Relaxed structures from a DFT study of Hf(OMe)4 adsorbed on amorphous SiO2 with 4.1 OH per nm²

They can include metastable forms and reference structures, such as a clean host or a free molecule. Learned potentials proposed many of the starting structures, and made any amorphous part.

A slab (C4H24HfO64Si29), relaxed in r2SCAN+rVV10 with the first 34 atoms held:
122
Lattice="12.0481 0 0 -0.1842 12.0409 0 0 0 35" pbc="T T F"
H 6.495 8.504 5
H 1.397 2.37 5.221
H 5.891 4.253 5.189
H 11.44 11.547 5.236
O 0.269 11.591 5.618
O 0.771 2.226 5.933
O 8.161 3.645 6.092
H 10.633 4.226 6.212
Si 6.606 3.958 6.436
Si 6.571 8.685 6.449
Si 0.771 0.764 6.654
O 7.192 10.182 6.744
H 2.94 4.14 6.884
Si 9.444 3.98 7.027
O 5.941 2.668 7.147
O 7.549 7.546 7.092
O 5.076 8.57 7.086
O 2.237 0.405 7.21
O 6.488 5.182 7.481
O 9.145 0.083 7.704
O 11.695 0.874 7.784
O 9.067 5.368 7.81
O 3.884 10.753 7.875
O 9.703 2.679 7.951
Si 7.654 6.183 7.968
Si 7.948 10.878 8
Si 3.326 0.06 8.346
Si 10.2 1.178 8.301
Si 4.285 9.267 8.312
O 8.806 9.659 8.647
O 2.967 8.441 8.835
O 6.863 11.426 9.101
O 5.329 9.28 9.562
O 2.308 11.819 9.685
Si 2.982 4.292 8.336
O 2.93 5.878 8.545
O 4.472 1.165 8.661
Si 5.361 2.518 8.671
O 4.367 3.749 8.965
O 1.778 3.561 9.143
O 7.287 6.426 9.526
Si 2.821 7.051 9.62
O 10.343 1.059 9.897
O 6.494 2.635 9.851
Si 9.244 9.451 10.209
O 1.391 6.911 10.373
O 11.658 3.271 10.517
O 10.754 9.893 10.512
Si 1.218 3.316 10.646
O 4.118 7.058 10.607
O 8.982 7.94 10.701
Si 7.135 11.457 10.704
O 9.029 3.148 10.797
Si 10.428 2.314 10.921
Si 4.946 8.434 10.922
O 7.961 0.842 11.013
Si 7.598 2.405 11.029
Si 7.625 7.09 10.954
Si 2.031 0.291 11.144
O 8.245 10.365 11.096
O 1.847 1.918 11.211
H 4.139 4.652 11.239
O 6.394 8.026 11.497
O 0.456 11.611 11.469
O 1.548 4.607 11.604
Si 1.059 6.161 11.771
O 3.925 9.286 11.84
O 5.919 11.255 11.751
Si 11.543 10.37 11.857
H 5.716 4.701 12.035
O 7.852 6.02 12.141
C 4.671 4.409 12.156
O 2.957 11.809 12.208
H 4.628 3.328 12.321
O 11.596 6.252 12.333
O 10.757 1.727 12.383
O 0.283 9.078 12.394
O 7.184 2.673 12.572
O 1.927 7.023 12.893
Si 3.369 10.394 12.898
O 10.458 11.07 12.891
O 4.109 5.079 13.246
Si 10.378 0.554 13.432
Si 5.993 11.2 13.402
H 8.02 10.256 13.53
Si 8.115 6.417 13.711
O 9.52 7.247 13.72
Si 1.259 8.418 13.657
O 2.138 9.81 13.738
O 8.812 0.779 13.768
Si 11.036 6.713 13.82
Si 7.487 1.736 13.893
O 7.132 10.14 13.89
O 4.582 10.64 13.931
O 6.302 0.641 13.999
H 2.329 2.893 14.019
H 0.559 3.021 14.024
H 6.883 8.234 14.159
O 6.917 7.282 14.351
O -0.061 7.849 14.477
C 1.466 3.247 14.589
O 8.31 5.072 14.604
Hf 3.064 5.878 14.604
O 11.322 0.824 14.724
O 1.546 4.653 14.824
O 10.988 5.4 14.787
H 9.247 4.935 14.855
H 11.882 5.039 14.98
H 7.658 3.597 15.057
O 2.343 7.797 15.059
O 7.491 2.644 15.206
H 11.406 0.121 15.37
H 1.42 2.715 15.542
H 2.948 9.48 16.099
O 4.136 5.698 16.166
C 2.451 8.528 16.285
H 5.634 4.374 16.659
H 6.095 6.089 16.652
H 1.452 8.7 16.69
C 5.296 5.386 16.898
H 3.034 7.939 16.991
H 5.084 5.442 17.969

A slab (C4H24HfO64Si29), relaxed in r2SCAN+rVV10 with the first 34 atoms held:
122
Lattice="12.0481 0 0 -0.1842 12.0409 0 0 0 35" pbc="T T F"
H 6.495 8.504 5
H 1.397 2.37 5.221
H 5.891 4.253 5.189
H 11.44 11.547 5.236
O 0.269 11.591 5.618
O 0.771 2.226 5.933
O 8.161 3.645 6.092
H 10.633 4.226 6.212
Si 6.606 3.958 6.436
Si 6.571 8.685 6.449
Si 0.771 0.764 6.654
O 7.192 10.182 6.744
H 2.94 4.14 6.884
Si 9.444 3.98 7.027
O 5.941 2.668 7.147
O 7.549 7.546 7.092
O 5.076 8.57 7.086
O 2.237 0.405 7.21
O 6.488 5.182 7.481
O 9.145 0.083 7.704
O 11.695 0.874 7.784
O 9.067 5.368 7.81
O 3.884 10.753 7.875
O 9.703 2.679 7.951
Si 7.654 6.183 7.968
Si 7.948 10.878 8
Si 3.326 0.06 8.346
Si 10.2 1.178 8.301
Si 4.285 9.267 8.312
O 8.806 9.659 8.647
O 2.967 8.441 8.835
O 6.863 11.426 9.101
O 5.329 9.28 9.562
O 2.308 11.819 9.685
Si 3.018 4.299 8.328
O 3.023 5.896 8.449
O 4.47 1.165 8.659
Si 5.366 2.514 8.668
O 4.386 3.748 8.988
O 1.81 3.611 9.163
O 7.318 6.417 9.535
Si 2.853 7.018 9.566
O 6.521 2.62 9.814
O 10.346 1.089 9.9
Si 9.194 9.474 10.218
O 1.41 6.777 10.267
O 11.724 3.266 10.528
O 10.672 10.011 10.515
O 4.138 7.025 10.57
Si 1.288 3.312 10.668
O 9.003 7.956 10.709
Si 7.107 11.488 10.706
O 9.037 3.183 10.755
Si 10.444 2.362 10.907
Si 4.967 8.396 10.906
O 7.971 0.857 11.028
Si 7.613 2.428 11.003
Si 7.66 7.078 10.963
Si 2.01 0.289 11.141
O 8.166 10.349 11.105
O 1.959 1.925 11.216
O 0.328 11.81 11.367
O 6.408 7.987 11.492
O 1.645 4.572 11.661
Si 1.149 6.128 11.736
O 5.865 11.332 11.734
H 4.579 4.221 11.82
O 3.973 9.25 11.845
Si 11.421 10.603 11.82
O 7.938 6.035 12.161
O 11.682 6.195 12.316
O 2.758 11.614 12.266
O 10.704 1.845 12.4
O 0.251 9.35 12.351
O 7.144 2.744 12.518
O 1.951 7.169 12.709
C 4.593 4.609 12.844
H 4.151 5.608 12.844
Si 3.372 10.268 12.947
O 10.383 11.253 12.902
H 5.633 4.678 13.169
Si 1.165 8.461 13.353
Si 5.954 11.281 13.385
Si 10.312 0.732 13.509
H 8.027 10.455 13.611
O 3.877 3.753 13.698
Si 8.246 6.436 13.721
O 9.684 7.206 13.736
O 8.739 0.93 13.823
Si 11.179 6.622 13.828
Si 7.385 1.847 13.877
O 2.3 9.475 13.881
O 7.122 10.261 13.879
O 4.57 10.675 13.935
O 6.215 0.732 13.969
H 7.004 8.273 14.149
O 7.089 7.334 14.375
O 0.132 7.786 14.407
O 8.41 5.078 14.605
O 11.156 0.968 14.847
H 0.03 1.304 14.792
O 11.136 5.338 14.81
O 1.735 1.581 14.872
H 9.331 4.916 14.883
H 1.281 11.576 14.949
H 7.592 3.701 15.05
H -0.039 4.967 15.106
O 7.276 2.78 15.17
Hf 2.78 3.24 15.164
H 3.109 0.078 15.332
C 2.048 0.312 15.447
O 1.526 4.718 15.579
H 2.419 6.569 15.913
C 1.81 5.827 16.437
H 1.794 0.299 16.511
O 3.807 2.985 16.728
H 0.874 6.3 16.739
H 5.817 2.716 17.074
H 2.343 5.493 17.33
C 4.879 2.801 17.623
H 4.715 1.891 18.205
H 4.934 3.649 18.309

A slab (C4H24HfO64Si29), relaxed in r2SCAN+rVV10 with the first 34 atoms held:
122
Lattice="12.0481 0 0 -0.1842 12.0409 0 0 0 35" pbc="T T F"
H 6.495 8.504 5
H 1.397 2.37 5.221
H 5.891 4.253 5.189
H 11.44 11.547 5.236
O 0.269 11.591 5.618
O 0.771 2.226 5.933
O 8.161 3.645 6.092
H 10.633 4.226 6.212
Si 6.606 3.958 6.436
Si 6.571 8.685 6.449
Si 0.771 0.764 6.654
O 7.192 10.182 6.744
H 2.94 4.14 6.884
Si 9.444 3.98 7.027
O 5.941 2.668 7.147
O 7.549 7.546 7.092
O 5.076 8.57 7.086
O 2.237 0.405 7.21
O 6.488 5.182 7.481
O 9.145 0.083 7.704
O 11.695 0.874 7.784
O 9.067 5.368 7.81
O 3.884 10.753 7.875
O 9.703 2.679 7.951
Si 7.654 6.183 7.968
Si 7.948 10.878 8
Si 3.326 0.06 8.346
Si 10.2 1.178 8.301
Si 4.285 9.267 8.312
O 8.806 9.659 8.647
O 2.967 8.441 8.835
O 6.863 11.426 9.101
O 5.329 9.28 9.562
O 2.308 11.819 9.685
Si 3.012 4.296 8.329
O 3.025 5.893 8.456
O 4.47 1.161 8.658
Si 5.36 2.514 8.661
O 4.377 3.741 8.989
O 1.798 3.606 9.154
O 7.315 6.456 9.521
Si 2.858 7.02 9.567
O 6.535 2.62 9.778
O 10.356 1.103 9.902
Si 9.179 9.473 10.222
O 1.411 6.788 10.267
O 10.661 10.01 10.499
O 11.727 3.29 10.561
O 4.133 7.033 10.583
O 9.038 3.179 10.741
Si 1.294 3.318 10.669
O 9.002 7.964 10.747
Si 7.102 11.506 10.704
Si 10.448 2.372 10.921
Si 4.982 8.392 10.916
O 7.963 0.874 11.038
Si 7.605 2.449 10.982
Si 7.674 7.056 10.973
Si 1.993 0.289 11.131
O 8.147 10.354 11.107
O 1.949 1.922 11.211
O 0.314 11.803 11.358
O 6.41 7.94 11.525
O 1.708 4.578 11.645
Si 1.185 6.124 11.73
O 5.856 11.363 11.732
Si 11.393 10.608 11.807
O 4.006 9.259 11.869
O 7.998 5.911 12.044
O 11.725 6.143 12.335
O 2.741 11.616 12.253
O 10.731 1.823 12.402
O 0.209 9.356 12.368
O 7.063 2.809 12.462
O 1.952 7.19 12.71
Si 3.364 10.285 12.945
O 10.319 11.253 12.854
Si 1.147 8.473 13.349
Si 5.907 11.388 13.379
Si 10.252 0.719 13.474
O 9.336 4.173 13.474
Si 8.593 5.618 13.522
H 7.999 10.476 13.519
O 8.697 1.022 13.794
Si 7.356 1.963 13.844
O 6.183 0.838 13.934
Si 11.293 6.494 13.885
O 9.709 6.768 13.9
H 4.982 7.577 13.934
O 2.281 9.496 13.874
O 7.109 10.386 13.894
O 4.542 10.751 13.935
H 10.028 4.038 14.135
O 0.121 7.776 14.405
O 7.446 5.584 14.651
O 11.178 0.938 14.784
O 11.551 5.22 14.871
H 7.098 6.473 14.979
C 5.12 7.664 15.017
H 7.257 3.843 15.082
H 0.397 4.981 15.123
O 7.253 2.871 15.154
O 6.49 7.878 15.323
H 4.497 8.485 15.382
H 11.243 10.163 15.383
H 11.031 0.337 15.518
H 4.779 6.733 15.479
O 9.191 10.092 15.482
Hf 7.386 9.517 16.08
C 10.442 9.958 16.103
H 4.662 0.037 16.545
H 10.606 8.947 16.49
O 6.146 10.894 16.536
H 6.187 0.881 16.862
H 10.543 10.653 16.95
C 5.449 11.997 17.042
O 7.949 8.809 17.76
H 5.285 11.882 18.118
C 8.3 8.285 19
H 8.038 7.224 19.057
H 9.378 8.382 19.169
H 7.779 8.814 19.805

A slab (C4H24HfO64Si29), relaxed in r2SCAN+rVV10 with the first 34 atoms held:
122
Lattice="12.0481 0 0 -0.1842 12.0409 0 0 0 35" pbc="T T F"
H 6.495 8.504 5
H 1.397 2.37 5.221
H 5.891 4.253 5.189
H 11.44 11.547 5.236
O 0.269 11.591 5.618
O 0.771 2.226 5.933
O 8.161 3.645 6.092
H 10.633 4.226 6.212
Si 6.606 3.958 6.436
Si 6.571 8.685 6.449
Si 0.771 0.764 6.654
O 7.192 10.182 6.744
H 2.94 4.14 6.884
Si 9.444 3.98 7.027
O 5.941 2.668 7.147
O 7.549 7.546 7.092
O 5.076 8.57 7.086
O 2.237 0.405 7.21
O 6.488 5.182 7.481
O 9.145 0.083 7.704
O 11.695 0.874 7.784
O 9.067 5.368 7.81
O 3.884 10.753 7.875
O 9.703 2.679 7.951
Si 7.654 6.183 7.968
Si 7.948 10.878 8
Si 3.326 0.06 8.346
Si 10.2 1.178 8.301
Si 4.285 9.267 8.312
O 8.806 9.659 8.647
O 2.967 8.441 8.835
O 6.863 11.426 9.101
O 5.329 9.28 9.562
O 2.308 11.819 9.685
Si 3.018 4.298 8.328
O 3.023 5.895 8.449
O 4.47 1.165 8.659
Si 5.366 2.514 8.668
O 4.386 3.748 8.989
O 1.81 3.609 9.162
O 7.317 6.417 9.535
Si 2.852 7.018 9.566
O 6.522 2.62 9.814
O 10.346 1.089 9.9
Si 9.194 9.473 10.218
O 1.409 6.778 10.267
O 11.724 3.266 10.527
O 10.672 10.01 10.516
O 4.137 7.025 10.57
Si 1.287 3.311 10.668
O 9.003 7.955 10.709
Si 7.106 11.487 10.706
O 9.037 3.182 10.756
Si 10.444 2.361 10.907
Si 4.966 8.396 10.906
O 7.97 0.856 11.029
Si 7.613 2.428 11.003
Si 7.66 7.078 10.963
Si 2.01 0.288 11.141
O 8.166 10.349 11.105
O 1.958 1.924 11.216
O 0.328 11.808 11.367
O 6.407 7.987 11.492
O 1.646 4.572 11.659
Si 1.149 6.128 11.735
O 5.864 11.332 11.734
O 3.972 9.25 11.845
Si 11.42 10.602 11.822
H 4.569 4.214 11.853
O 7.936 6.035 12.161
O 11.682 6.194 12.316
O 2.758 11.614 12.267
O 10.706 1.845 12.401
O 0.248 9.349 12.355
O 7.143 2.745 12.518
O 1.951 7.169 12.709
C 4.585 4.616 12.871
H 4.159 5.622 12.855
Si 3.371 10.268 12.947
O 10.382 11.253 12.902
H 5.624 4.672 13.2
Si 1.164 8.459 13.354
Si 5.954 11.281 13.385
Si 10.313 0.732 13.51
H 8.027 10.456 13.61
O 3.85 3.785 13.732
Si 8.245 6.437 13.721
O 9.684 7.207 13.734
O 8.74 0.933 13.824
Si 11.178 6.62 13.828
Si 7.385 1.848 13.877
O 2.299 9.474 13.882
O 7.122 10.261 13.879
O 4.57 10.674 13.935
O 6.215 0.732 13.967
H 7.005 8.276 14.148
O 7.089 7.337 14.375
O 0.134 7.781 14.409
O 8.407 5.08 14.606
O 11.156 0.967 14.848
H 0.029 1.305 14.8
O 11.13 5.335 14.808
O 1.733 1.589 14.898
H 9.329 4.917 14.882
H 1.286 11.583 14.952
H 7.589 3.702 15.052
H -0.048 4.967 15.12
O 7.273 2.781 15.169
Hf 2.765 3.254 15.199
H 3.114 0.085 15.334
C 2.052 0.314 15.457
O 1.496 4.715 15.631
H 2.369 6.564 16.019
H 1.803 0.288 16.521
C 1.748 5.812 16.512
O 3.803 3.001 16.757
H 0.801 6.277 16.79
H 5.813 2.707 17.081
H 2.253 5.466 17.418
C 4.886 2.835 17.641
H 4.714 1.956 18.266
H 4.972 3.712 18.287
